Relaxed point defects in LuSc2NaIn2Se6 (Cmcm)

Each is one defect in a periodic cell, named by the atoms that it adds and removes. Nearby atoms may have rearranged, and its site needn't be the most stable one. Unless it was free, the lattice is the bulk crystal's, which may come from another functional.

One Se vacancy (In12Lu6Na6Sc12Se35, charge +2), loosely relaxed in r2SCAN+rVV10:
71
Lattice="-11.7864 0 0 -5.8932 10.2461 0 0 0 -14.9215" pbc="T T T"
Lu -5.891 3.381 -14.914
Sc -15.676 6.809 -14.902
Lu -11.784 6.803 -14.914
Sc -7.892 6.804 -14.895
Sc -13.766 10.218 -14.91
Sc -9.801 10.235 -14.903
Se -7.919 2.238 -13.386
Se -3.883 2.242 -13.373
Se -13.758 5.556 -13.358
Se -9.801 5.551 -13.382
Se -5.888 5.743 -13.386
Se -15.696 9.038 -13.356
Se -7.867 9.034 -13.375
Se -11.786 9.171 -13.364
Na -5.894 1.15 -11.201
In -3.973 4.549 -11.19
In -7.784 4.552 -11.192
In -13.686 7.95 -11.184
In -9.867 7.948 -11.168
Na -5.89 7.939 -11.209
In -9.957 1.178 -11.053
In -1.802 1.187 -11.035
Na -11.786 4.752 -10.992
Se -15.695 9.122 -9.062
Se -7.885 9.122 -9.059
Se -7.915 2.232 -9.043
Se -3.871 2.23 -9.049
Se -11.78 2.408 -8.976
Se -13.794 5.67 -8.981
Se -9.782 5.671 -8.983
Se -5.887 5.787 -9.002
Se -11.781 9.191 -9.009
Lu -11.785 0.032 -7.466
Sc -7.869 0 -7.469
Sc -3.917 0.016 -7.462
Lu -5.891 3.426 -7.488
Sc -7.862 6.838 -7.468
Sc -15.706 6.855 -7.467
Sc -9.797 3.442 -7.435
Sc -1.987 3.432 -7.443
Lu -11.788 6.85 -7.448
Se -5.894 1.084 -5.933
Se -9.786 1.184 -5.933
Se -1.991 1.186 -5.929
Se -11.79 4.484 -5.911
Se -7.874 4.596 -5.91
Se -3.901 4.599 -5.916
Se -5.895 7.933 -5.926
Se -13.787 8.019 -5.904
Se -9.777 8.021 -5.913
Na -5.89 5.679 -3.866
In -7.838 2.233 -3.77
In -3.968 2.226 -3.78
In -13.679 5.713 -3.784
In -9.916 5.713 -3.773
In -15.744 9.141 -3.78
In -7.845 9.144 -3.779
Na -11.786 2.252 -3.713
Na -11.789 9.102 -3.706
Se -7.823 4.608 -1.629
Se -3.949 4.606 -1.619
Se -5.886 7.794 -1.606
Se -5.889 1.044 -1.54
Se -9.844 1.187 -1.453
Se -13.776 7.987 -1.532
Se -9.787 7.995 -1.528
Se -1.914 1.192 -1.423
Se -11.785 4.366 -1.421
Sc -9.601 3.497 -0.14
Sc -2.188 3.496 -0.126
Lu -5.879 9.991 -0.113

One Se vacancy (In12Lu6Na6Sc12Se35, charge -2, atomic moments summing to 1 μB), relaxed in r2SCAN+rVV10:
71
Lattice="-11.7864 0 0 -5.8932 10.2461 0 0 0 -14.9215" pbc="T T T"
Sc -7.933 0.009 -14.886
Sc -3.964 0.009 -14.895
Lu -5.938 3.423 -14.871
Sc -1.996 3.388 -14.894
Sc -15.712 6.855 -14.904
Lu -5.907 10.236 -14.862
Se -9.883 5.66 -13.467
Se -3.949 2.222 -13.351
Se -13.807 5.637 -13.363
Se -5.89 5.805 -13.405
Se -7.931 9.05 -13.371
Se -11.819 9.165 -13.376
Se -11.842 2.326 -13.346
Se -15.725 9.055 -13.337
In -8.051 2.239 -12.878
In -7.836 4.785 -11.361
In -1.872 1.126 -11.172
Na -11.666 4.418 -11.167
In -4.016 4.508 -11.166
In -9.672 7.706 -11.18
In -13.718 8.003 -11.197
Na -5.919 7.972 -11.161
Na -5.807 1.042 -10.985
Se -3.93 2.218 -8.961
Se -11.808 2.318 -8.988
Se -13.803 5.624 -8.974
Se -7.925 9.042 -8.959
Se -15.713 9.058 -9.011
Se -11.793 9.135 -8.954
Se -7.928 2.236 -8.946
Se -9.85 5.613 -8.894
Se -5.914 5.736 -8.94
Sc -15.718 6.839 -7.455
Sc -13.798 10.242 -7.482
Lu -5.9 10.226 -7.474
Sc -9.834 3.369 -7.428
Lu -5.935 3.389 -7.421
Sc -1.986 3.378 -7.441
Lu -11.837 6.802 -7.41
Sc -7.9 6.786 -7.414
Sc -9.839 10.228 -7.419
Se -5.927 1.033 -5.878
Se -9.83 1.146 -5.878
Se -2.01 1.143 -5.886
Se -11.833 4.448 -5.855
Se -3.92 4.576 -5.888
Se -5.925 7.877 -5.889
Se -13.804 8.012 -5.876
Se -9.826 7.99 -5.869
Se -7.918 4.57 -5.847
Na -11.837 2.243 -3.71
In -7.856 2.265 -3.687
In -4.022 2.267 -3.68
In -13.783 5.699 -3.716
In -9.916 5.688 -3.707
Na -5.911 5.67 -3.71
In -15.82 9.104 -3.722
Na -11.824 9.095 -3.711
In -7.843 9.115 -3.704
Se -9.854 1.16 -1.561
Se -11.859 4.461 -1.566
Se -13.811 8.034 -1.56
Se -9.833 8.02 -1.551
Se -5.931 1.069 -1.516
Se -2.017 1.155 -1.524
Se -7.911 4.592 -1.544
Se -3.957 4.575 -1.531
Se -5.924 7.894 -1.541
Sc -9.848 3.4 -0.008
Lu -11.859 6.833 -0.016
Sc -7.91 6.828 -0.016

One Se vacancy (In12Lu6Na6Sc12Se35, charge +1, atomic moments summing to 0.4 μB), loosely relaxed in r2SCAN+rVV10:
71
Lattice="-11.7864 0 0 -5.8932 10.2461 0 0 0 -14.9215" pbc="T T T"
Lu -5.9 3.382 -14.903
Sc -15.68 6.811 -14.888
Lu -11.782 6.799 -14.9
Sc -7.889 6.803 -14.881
Sc -13.758 10.214 -14.918
Sc -9.803 10.231 -14.911
Se -7.909 2.215 -13.37
Se -3.887 2.225 -13.363
Se -9.797 5.568 -13.369
Se -5.885 5.743 -13.371
Se -7.868 9.043 -13.367
Se -11.783 9.169 -13.368
Se -13.751 5.564 -13.343
Se -15.687 9.053 -13.346
In -10.023 1.213 -11.357
In -1.759 1.211 -11.275
Na -5.905 1.14 -11.182
In -7.792 4.542 -11.157
In -3.963 4.542 -11.162
In -13.693 7.968 -11.16
Na -5.879 7.953 -11.186
Na -11.785 4.667 -11.055
In -9.863 7.967 -11.145
Se -7.916 2.235 -9.032
Se -3.88 2.236 -9.033
Se -11.783 2.396 -8.985
Se -13.787 5.672 -8.981
Se -9.789 5.673 -8.989
Se -5.89 5.785 -9.004
Se -15.689 9.108 -9.047
Se -7.885 9.109 -9.043
Se -11.782 9.191 -8.998
Lu -11.781 0.031 -7.484
Sc -7.88 0.007 -7.474
Sc -3.908 0.021 -7.465
Sc -9.801 3.431 -7.455
Lu -5.899 3.414 -7.487
Sc -1.982 3.42 -7.459
Sc -7.864 6.846 -7.468
Sc -15.707 6.863 -7.466
Lu -11.785 6.849 -7.441
Se -5.896 1.077 -5.922
Se -9.79 1.185 -5.922
Se -1.986 1.183 -5.916
Se -11.79 4.484 -5.909
Se -7.879 4.602 -5.915
Se -3.905 4.6 -5.919
Se -5.897 7.926 -5.924
Se -13.784 8.02 -5.9
Se -9.78 8.022 -5.904
In -3.978 2.25 -3.786
In -7.83 2.261 -3.77
In -13.697 5.7 -3.788
In -9.896 5.698 -3.772
Na -5.891 5.68 -3.823
In -15.753 9.132 -3.756
In -7.835 9.134 -3.767
Na -11.78 2.258 -3.723
Na -11.791 9.094 -3.704
Se -7.848 4.59 -1.575
Se -3.923 4.589 -1.558
Se -5.885 1.045 -1.538
Se -9.811 1.171 -1.495
Se -1.946 1.178 -1.474
Se -5.879 7.85 -1.542
Se -13.772 7.981 -1.527
Se -9.784 7.987 -1.523
Se -11.785 4.392 -1.446
Sc -9.68 3.456 -0.082
Sc -2.105 3.452 -0.078
Lu -5.881 10.118 -0.059

One Se vacancy (In12Lu6Na6Sc12Se35, charge -1, atomic moments summing to 1.6 μB), loosely relaxed in r2SCAN+rVV10:
71
Lattice="-11.7864 0 0 -5.8932 10.2461 0 0 0 -14.9215" pbc="T T T"
Sc -3.944 0.007 -14.895
Lu -5.936 3.42 -14.877
Sc -2.009 3.385 -14.877
Lu -11.83 6.826 -14.901
Sc -7.906 6.824 -14.912
Sc -3.935 6.841 -14.882
Sc -13.811 10.183 -14.915
Lu -5.912 10.235 -14.87
Se -13.807 5.633 -13.351
Se -9.839 5.661 -13.382
Se -5.921 5.779 -13.354
Se -7.925 9.051 -13.355
Se -11.808 9.168 -13.363
Se -3.962 2.217 -13.342
Se -11.842 2.326 -13.349
Se -15.726 9.046 -13.343
In -8.135 2.127 -12.892
In -1.866 1.142 -11.162
Na -11.693 4.436 -11.178
In -7.814 4.53 -11.216
In -3.985 4.522 -11.174
In -9.853 7.894 -11.181
In -13.75 8.024 -11.177
Na -5.888 8.026 -11.162
Na -5.785 1.063 -10.985
Se -7.925 2.218 -8.961
Se -3.926 2.222 -8.959
Se -11.803 2.324 -8.996
Se -13.795 5.634 -8.985
Se -9.813 5.628 -8.975
Se -5.927 5.737 -8.986
Se -15.708 9.063 -9.011
Se -7.924 9.051 -8.974
Se -11.796 9.155 -8.959
Sc -9.825 3.382 -7.454
Sc -1.982 3.384 -7.454
Sc -15.717 6.84 -7.469
Sc -13.802 10.237 -7.465
Lu -5.903 10.231 -7.474
Lu -5.943 3.387 -7.433
Lu -11.809 6.809 -7.436
Sc -7.892 6.802 -7.434
Sc -9.827 10.235 -7.416
Se -5.926 1.037 -5.879
Se -9.824 1.158 -5.886
Se -2.005 1.153 -5.882
Se -11.813 4.461 -5.882
Se -7.917 4.58 -5.872
Se -3.928 4.582 -5.905
Se -5.918 7.877 -5.9
Se -13.797 7.996 -5.89
Se -9.812 7.988 -5.881
In -13.785 5.689 -3.759
Na -11.823 2.249 -3.721
In -7.847 2.275 -3.704
In -4.018 2.272 -3.691
In -9.905 5.694 -3.725
Na -5.922 5.675 -3.72
In -15.819 9.111 -3.739
Na -11.817 9.095 -3.709
In -7.838 9.11 -3.696
Se -13.805 7.993 -1.551
Se -5.937 1.068 -1.498
Se -9.82 1.167 -1.521
Se -2.01 1.162 -1.528
Se -11.864 4.482 -1.549
Se -7.921 4.589 -1.523
Se -3.971 4.574 -1.514
Se -5.92 7.885 -1.528
Se -9.829 8.016 -1.532
Sc -9.9 3.439 -0.034

One Se vacancy (In12Lu6Na6Sc12Se35, charge -3, atomic moments summing to 0.5 μB), loosely relaxed in r2SCAN+rVV10:
71
Lattice="-11.7864 0 0 -5.8932 10.2461 0 0 0 -14.9215" pbc="T T T"
Sc -3.97 0.006 -14.911
Lu -0.017 -0.001 -14.877
Sc -9.783 3.386 -14.876
Sc -2.002 3.388 -14.897
Sc -7.918 0.07 -14.779
Lu -6.014 3.403 -14.821
Se -9.891 5.666 -13.504
Se -3.946 2.222 -13.363
Se -13.802 5.646 -13.381
Se -5.898 5.825 -13.428
Se -15.77 9.03 -13.351
Se -11.762 9.102 -13.425
Se -7.93 9.052 -13.397
Se -11.842 2.324 -13.345
In -8.007 2.173 -12.799
In -7.838 4.788 -11.493
In -13.705 8.154 -11.254
In -1.872 1.112 -11.202
Na -11.69 4.45 -11.175
In -4.04 4.505 -11.186
In -9.554 7.605 -11.184
Na -5.917 7.942 -11.157
Na -5.792 0.996 -10.996
Se -3.942 2.223 -8.964
Se -11.813 2.32 -8.992
Se -13.802 5.636 -8.978
Se -15.722 9.064 -8.997
Se -7.937 2.229 -8.926
Se -9.853 5.607 -8.884
Se -5.923 5.728 -8.94
Se -7.927 9.042 -8.95
Se -11.794 9.135 -8.936
Sc -7.903 0.005 -7.47
Sc -3.94 6.834 -7.459
Lu -5.913 10.232 -7.464
Sc -9.828 3.365 -7.426
Lu -5.955 3.385 -7.424
Sc -1.991 3.387 -7.448
Lu -11.834 6.802 -7.4
Sc -7.903 6.784 -7.412
Sc -9.845 10.231 -7.412
Se -5.923 1.038 -5.863
Se -9.846 1.147 -5.862
Se -2.021 1.155 -5.88
Se -11.843 4.44 -5.854
Se -3.928 4.577 -5.889
Se -5.929 7.879 -5.886
Se -13.814 8.014 -5.869
Se -9.818 7.991 -5.856
Se -7.921 4.574 -5.838
Na -11.829 2.239 -3.696
In -4.032 2.28 -3.651
In -13.778 5.69 -3.66
In -9.926 5.688 -3.689
Na -5.909 5.667 -3.708
In -15.817 9.107 -3.713
Na -11.834 9.099 -3.703
In -7.833 9.126 -3.716
In -7.861 2.262 -3.641
Se -11.846 4.428 -1.569
Se -7.908 4.615 -1.57
Se -5.921 7.899 -1.562
Se -9.828 8.027 -1.593
Se -13.813 8.069 -1.55
Se -5.932 1.075 -1.51
Se -9.837 1.16 -1.535
Se -2.018 1.164 -1.535
Se -3.988 4.556 -1.513
Lu -11.859 6.824 -0.062
Sc -7.91 6.841 -0.049
Sc -15.703 6.859 -0.009

One Lu vacancy (In12Lu5Na6Sc12Se36, charge -3), loosely relaxed in r2SCAN+rVV10:
71
Lattice="-11.7864 0 0 -5.8932 10.2461 0 0 0 -14.9215" pbc="T T T"
Lu -5.893 3.4 -14.894
Se -3.888 2.212 -13.351
Se -13.789 5.67 -13.44
Se -9.789 5.681 -13.429
Se -7.885 9.041 -13.376
Se -11.779 9.203 -13.421
Se -7.897 2.211 -13.344
Se -11.781 2.534 -13.282
Se -5.895 5.751 -13.345
Se -15.68 9.037 -13.347
In -9.971 1.103 -11.407
In -1.788 1.098 -11.415
In -13.705 7.977 -11.416
In -9.827 7.982 -11.411
Na -5.889 1.1 -11.155
In -3.907 4.55 -11.162
In -7.846 4.554 -11.162
Na -11.784 4.657 -11.192
Na -5.888 8.029 -11.246
Se -7.894 2.236 -9.021
Se -3.895 2.238 -9.027
Se -11.782 2.363 -8.992
Se -13.772 5.644 -8.988
Se -9.8 5.646 -8.991
Se -5.886 5.755 -9.036
Se -15.679 9.066 -9.019
Se -7.888 9.065 -9.01
Se -11.783 9.186 -8.996
Sc -3.914 0.007 -7.463
Sc -9.81 3.404 -7.453
Lu -5.89 3.39 -7.47
Sc -1.972 3.392 -7.461
Lu -11.785 6.85 -7.463
Sc -7.865 6.839 -7.474
Sc -15.702 6.851 -7.469
Lu -17.674 10.243 -7.463
Sc -13.761 10.236 -7.466
Se -5.892 1.059 -5.934
Se -9.784 1.179 -5.917
Se -1.994 1.177 -5.913
Se -11.79 4.489 -5.892
Se -7.87 4.595 -5.94
Se -3.904 4.598 -5.943
Se -5.892 7.878 -5.938
Se -13.78 8.005 -5.903
Se -9.782 8.008 -5.91
In -13.77 5.692 -3.766
In -9.827 5.688 -3.771
Na -11.787 9.145 -3.777
Na -11.785 2.214 -3.677
Na -5.885 5.586 -3.736
In -7.846 2.26 -3.519
In -3.967 2.264 -3.517
In -15.887 9.144 -3.518
In -7.703 9.142 -3.524
Se -9.789 1.201 -1.555
Se -1.993 1.207 -1.583
Se -11.777 4.49 -1.586
Se -5.892 7.71 -1.649
Se -13.788 8.034 -1.582
Se -9.776 8.031 -1.587
Se -5.894 1.041 -1.508
Se -7.886 4.562 -1.503
Se -3.886 4.569 -1.487
Sc -3.788 0.006 -0.008
Sc -1.928 3.349 -0.008
Sc -9.844 3.364 -0.007
Lu -11.785 6.845 -0.04
Sc -15.745 6.896 -0.002
Sc -7.828 6.877 -0.003
Sc -13.884 10.237 -0.002

One Sc vacancy (In12Lu6Na6Sc11Se36, charge -3), relaxed in r2SCAN+rVV10:
71
Lattice="-11.7864 0 0 -5.8932 10.2461 0 0 0 -14.9215" pbc="T T T"
Sc -3.956 0.007 -14.92
Lu -5.93 3.325 -14.918
Sc -1.98 3.411 -14.899
Sc -15.665 6.895 -14.91
Se -11.77 2.346 -13.36
Se -7.915 2.274 -13.356
Se -9.82 5.647 -13.428
Se -5.926 5.719 -13.42
Se -7.882 9.061 -13.438
Se -3.904 2.239 -13.341
Se -13.768 5.661 -13.347
Se -11.7 9.162 -13.312
Se -15.864 8.941 -13.229
In -9.796 1.051 -11.357
In -7.841 4.511 -11.401
In -13.718 8.041 -11.371
In -9.851 7.96 -11.393
Na -5.947 1.11 -11.251
In -1.885 1.088 -11.165
Na -11.751 4.582 -11.156
In -3.991 4.574 -11.174
Na -5.985 7.917 -11.193
Se -7.863 2.234 -9.01
Se -3.897 2.239 -9.026
Se -11.777 2.352 -9.029
Se -9.789 5.65 -8.984
Se -13.769 5.657 -9.017
Se -5.878 5.77 -8.989
Se -15.67 9.059 -8.996
Se -7.873 9.067 -8.982
Se -11.755 9.18 -9.008
Lu -11.755 0.001 -7.468
Sc -3.912 0.007 -7.459
Sc -9.791 3.415 -7.473
Lu -5.886 3.41 -7.451
Sc -1.971 3.419 -7.469
Lu -11.777 6.836 -7.471
Sc -7.864 6.813 -7.463
Sc -13.743 10.236 -7.463
Sc -15.684 6.84 -7.446
Se -5.868 1.065 -5.913
Se -9.772 1.184 -5.937
Se -1.973 1.176 -5.942
Se -11.777 4.474 -5.939
Se -7.873 4.59 -5.904
Se -3.891 4.596 -5.945
Se -5.893 7.898 -5.904
Se -13.751 8.004 -5.907
Se -9.784 8.007 -5.901
Na -5.856 5.664 -3.776
In -7.8 9.16 -3.757
Na -11.87 2.327 -3.727
In -9.913 5.669 -3.75
Na -11.846 9.137 -3.673
In -7.847 2.209 -3.556
In -15.714 9.182 -3.576
In -3.965 2.283 -3.525
In -13.743 5.715 -3.519
Se -9.959 1.291 -1.696
Se -5.809 1.084 -1.612
Se -7.864 4.586 -1.581
Se -5.879 7.884 -1.575
Se -13.805 7.955 -1.587
Se -9.788 8.011 -1.572
Se -1.981 1.18 -1.481
Se -11.811 4.519 -1.496
Se -3.918 4.592 -1.494
Sc -9.767 3.357 -0.018
Sc -7.877 6.819 -0.02
Lu -11.824 6.92 -0.008
Lu -17.583 10.238 -0.006

One In vacancy (In11Lu6Na6Sc12Se36, charge -1), relaxed in r2SCAN+rVV10:
71
Lattice="-11.7864 0 0 -5.8932 10.2461 0 0 0 -14.9215" pbc="T T T"
Sc -7.879 0.016 -14.912
Sc -9.794 3.43 -14.892
Lu -5.918 3.42 -14.889
Lu -11.761 6.818 -14.91
Sc -7.876 6.806 -14.888
Sc -3.929 6.818 -14.908
Se -7.898 2.238 -13.358
Se -3.906 2.23 -13.377
Se -11.793 2.347 -13.376
Se -13.773 5.643 -13.381
Se -9.777 5.643 -13.351
Se -5.896 5.754 -13.359
Se -15.693 9.056 -13.377
Se -7.89 9.064 -13.372
Se -11.791 9.191 -13.379
In -1.91 1.131 -11.187
In -9.813 1.165 -11.188
Na -5.942 1.22 -11.195
Na -11.689 4.555 -11.187
In -4.024 4.565 -11.197
In -9.851 7.889 -11.189
Na -5.944 7.889 -11.191
In -13.689 7.957 -11.19
Se -7.899 2.247 -9.019
Se -3.903 2.238 -9.008
Se -11.787 2.35 -9.011
Se -13.775 5.65 -9.004
Se -9.778 5.65 -9.031
Se -5.9 5.752 -9.026
Se -15.695 9.065 -9.013
Se -7.898 9.071 -9.008
Se -11.788 9.191 -9.005
Sc -7.879 0.015 -7.479
Sc -3.922 0.008 -7.46
Sc -9.8 3.43 -7.49
Lu -5.914 3.422 -7.494
Sc -1.98 3.412 -7.465
Lu -11.766 6.822 -7.474
Sc -7.873 6.809 -7.498
Sc -3.935 6.82 -7.48
Lu -5.897 10.239 -7.466
Se -5.902 1.066 -5.913
Se -9.806 1.187 -5.92
Se -1.994 1.176 -5.916
Se -11.79 4.47 -5.915
Se -7.886 4.595 -5.914
Se -3.907 4.584 -5.922
Se -5.905 7.887 -5.921
Se -13.78 8.009 -5.921
Se -9.785 8.012 -5.917
Na -11.787 2.261 -3.735
In -7.835 2.292 -3.735
In -3.989 2.284 -3.736
In -13.72 5.706 -3.732
In -9.883 5.699 -3.739
Na -5.887 5.681 -3.736
In -15.778 9.117 -3.735
Na -11.795 9.092 -3.733
In -7.822 9.119 -3.732
Se -5.89 1.068 -1.552
Se -11.779 4.465 -1.554
Se -7.883 4.6 -1.552
Se -9.782 8.017 -1.551
Se -9.803 1.192 -1.55
Se -1.986 1.181 -1.548
Se -3.911 4.583 -1.548
Se -5.904 7.886 -1.548
Se -13.773 8.015 -1.549
Sc -3.915 0.003 -0.002
Sc -1.982 3.412 -0.002
Lu -5.889 10.236 -0.001

One interstitial Se atom (In12Lu6Na6Sc12Se37, charge -2), loosely relaxed in r2SCAN+rVV10:
73
Lattice="-11.7864 0 0 -5.8932 10.2461 0 0 0 -14.9215" pbc="T T T"
Lu -11.983 6.795 -14.483
Se -14.233 5.417 -13.746
Se -7.962 2.211 -13.454
Se -3.942 2.195 -13.493
Se -11.9 2.322 -13.516
Se -5.985 5.744 -13.468
Se -15.778 8.975 -13.531
Se -7.911 9.062 -13.517
Se -11.781 9.406 -13.5
Se -9.718 5.543 -13.419
Se -12.417 6.683 -11.622
In -1.912 1.028 -11.284
Na -5.807 1.349 -11.251
In -7.762 4.552 -11.266
In -9.725 0.973 -11.244
In -3.768 4.668 -11.208
In -9.974 7.86 -11.177
Na -6.003 7.953 -11.234
In -13.621 8.973 -11.239
Na -11.411 4.139 -11.134
Se -7.942 2.184 -9.006
Se -3.923 2.205 -9.011
Se -9.784 5.602 -8.993
Se -5.916 5.734 -9
Se -11.842 2.292 -8.937
Se -15.754 8.964 -8.939
Se -7.877 9.042 -8.938
Se -11.771 9.149 -8.945
Se -13.913 5.569 -8.826
Sc -9.849 3.379 -7.45
Lu -5.939 3.367 -7.493
Lu -11.832 6.755 -7.499
Sc -13.803 10.185 -7.452
Sc -9.811 10.227 -7.453
Sc -2.029 3.361 -7.411
Sc -7.891 6.789 -7.449
Sc -3.974 6.767 -7.377
Lu -5.925 10.199 -7.41
Se -9.856 7.955 -5.957
Se -5.94 1.02 -5.941
Se -9.803 1.136 -5.896
Se -2.023 1.117 -5.86
Se -11.811 4.43 -5.889
Se -7.919 4.543 -5.924
Se -3.995 4.511 -5.864
Se -13.787 7.965 -5.902
Se -5.961 7.858 -5.842
In -4.085 2.228 -3.801
In -7.846 2.275 -3.777
Na -6.001 5.623 -3.801
Na -11.822 2.264 -3.749
In -13.753 5.693 -3.694
In -9.95 5.709 -3.671
Na -11.838 9.041 -3.724
In -8.025 9.006 -3.729
In -15.76 9.054 -3.738
Se -4.083 4.521 -1.79
Se -2.023 1.103 -1.736
Se -9.846 1.173 -1.651
Se -6.026 7.874 -1.713
Se -5.962 1.05 -1.649
Se -7.955 4.56 -1.626
Se -11.838 4.543 -1.527
Se -9.989 7.915 -1.474
Se -13.77 7.96 -1.546
Sc -2.081 3.328 -0.213
Sc -4.064 6.799 -0.212
Sc -9.882 3.4 -0.075
Lu -5.957 3.381 -0.068
Sc -7.962 6.797 -0.083
Sc -13.828 10.226 -0.105
Sc -9.825 10.241 -0.127
Lu -5.948 10.218 -0.114

One interstitial Se atom (In12Lu6Na6Sc12Se37, charge -1, atomic moments summing to 0.7 μB), relaxed in r2SCAN+rVV10:
73
Lattice="-11.7864 0 0 -5.8932 10.2461 0 0 0 -14.9215" pbc="T T T"
Lu -11.92 6.804 -14.577
Se -14.179 5.462 -13.641
Se -7.951 2.206 -13.455
Se -3.931 2.201 -13.473
Se -11.874 2.321 -13.484
Se -5.97 5.747 -13.463
Se -15.769 8.984 -13.512
Se -7.94 9.042 -13.458
Se -11.791 9.404 -13.522
Se -9.688 5.542 -13.419
Se -12.404 6.649 -11.75
In -1.911 1.072 -11.272
In -7.747 4.506 -11.278
In -13.658 8.982 -11.257
In -9.751 1.013 -11.223
Na -5.819 1.335 -11.245
In -3.887 4.599 -11.156
Na -5.967 7.951 -11.24
Na -11.421 4.123 -11.121
In -10.013 7.824 -11.135
Se -7.941 2.179 -9.002
Se -3.938 2.201 -9.01
Se -9.801 5.603 -9.015
Se -5.93 5.734 -9.005
Se -15.76 8.978 -8.954
Se -7.928 9.024 -9.001
Se -11.779 9.14 -8.96
Se -11.847 2.286 -8.947
Se -13.904 5.581 -8.885
Sc -9.855 3.368 -7.456
Lu -5.946 3.372 -7.484
Lu -11.843 6.756 -7.485
Sc -7.911 6.78 -7.457
Sc -2.038 3.372 -7.433
Sc -3.974 6.771 -7.405
Sc -13.82 10.187 -7.449
Sc -9.832 10.218 -7.449
Lu -5.942 10.191 -7.44
Se -5.943 1.023 -5.93
Se -9.826 1.126 -5.912
Se -2.036 1.115 -5.882
Se -11.821 4.428 -5.909
Se -7.932 4.545 -5.929
Se -3.989 4.529 -5.878
Se -9.855 7.948 -5.947
Se -5.972 7.86 -5.873
Se -13.803 7.962 -5.908
In -7.873 2.269 -3.774
In -4.06 2.25 -3.797
Na -5.978 5.62 -3.791
Na -11.822 2.265 -3.749
In -13.732 5.686 -3.698
In -9.95 5.696 -3.68
Na -11.837 9.042 -3.729
In -7.99 9.031 -3.745
In -15.771 9.07 -3.746
Se -5.952 1.062 -1.659
Se -2.01 1.124 -1.701
Se -4.003 4.529 -1.704
Se -6.011 7.884 -1.677
Se -9.866 1.167 -1.637
Se -7.932 4.559 -1.631
Se -13.776 7.96 -1.555
Se -11.83 4.534 -1.513
Se -9.948 7.932 -1.504
Sc -2.048 3.323 -0.153
Sc -4.06 6.821 -0.184
Sc -9.859 3.396 -0.073
Lu -5.946 3.383 -0.059
Sc -7.953 6.791 -0.078
Sc -13.829 10.234 -0.12
Sc -9.831 10.244 -0.119
Lu -5.956 10.219 -0.078

One interstitial Lu atom (In12Lu7Na6Sc12Se36, charge +3), loosely relaxed in r2SCAN+rVV10:
73
Lattice="-11.7864 0 0 -5.8932 10.2461 0 0 0 -14.9215" pbc="T T T"
Lu -11.764 0.014 -14.906
Sc -9.79 3.433 -14.911
Lu -11.785 6.816 -14.878
Sc -13.763 10.245 -14.915
Se -7.881 2.243 -13.36
Se -9.714 5.672 -13.396
Se -5.901 5.834 -13.421
Se -7.869 9.021 -13.388
Se -15.667 9.064 -13.368
Se -11.774 9.192 -13.372
Se -3.88 2.256 -13.285
Se -11.861 2.415 -13.225
Se -13.761 5.558 -13.22
In -1.934 0.415 -11.192
In -9.859 1.094 -11.201
Na -5.95 1.104 -11.194
Lu -2.155 3.34 -11.221
In -7.866 4.439 -11.215
In -4.7 4.803 -11.193
Na -11.23 4.852 -11.192
In -13.691 7.969 -11.196
In -9.953 7.954 -11.202
Na -5.768 7.999 -11.225
Se -11.856 2.406 -9.178
Se -13.754 5.564 -9.189
Se -3.877 2.264 -9.125
Se -7.887 2.245 -9.04
Se -9.708 5.676 -9.011
Se -5.9 5.831 -8.98
Se -7.875 9.024 -9.005
Se -15.673 9.072 -9.039
Se -11.769 9.186 -9.03
Lu -11.771 0.012 -7.484
Sc -3.927 0.01 -7.472
Sc -9.799 3.437 -7.495
Lu -5.886 3.408 -7.476
Sc -1.98 3.413 -7.458
Lu -11.778 6.807 -7.529
Sc -15.688 6.869 -7.459
Sc -13.761 10.241 -7.497
Sc -7.881 6.817 -7.386
Se -5.875 1.083 -5.963
Se -9.798 1.206 -5.985
Se -1.984 1.178 -5.966
Se -11.787 4.475 -5.975
Se -3.881 4.608 -5.975
Se -13.746 7.986 -5.975
Se -9.801 8.013 -5.951
Se -7.867 4.57 -5.925
Se -5.864 7.925 -5.932
Na -11.782 2.272 -3.751
In -3.962 2.3 -3.754
In -13.707 5.707 -3.757
In -15.729 9.14 -3.755
In -7.837 2.27 -3.744
In -9.899 5.699 -3.744
Na -5.874 5.704 -3.736
Na -11.781 9.114 -3.74
In -7.83 9.136 -3.737
Se -7.867 4.582 -1.562
Se -5.868 1.088 -1.52
Se -9.805 1.211 -1.507
Se -1.977 1.183 -1.517
Se -11.777 4.478 -1.511
Se -3.884 4.612 -1.519
Se -5.859 7.93 -1.549
Se -13.747 7.995 -1.518
Se -9.807 8.016 -1.539
Sc -7.883 6.825 -0.096
Sc -3.92 0.007 -0.009
Lu -5.885 3.418 -0.005
Sc -1.984 3.418 -0.039
Sc -15.678 6.866 -0.024
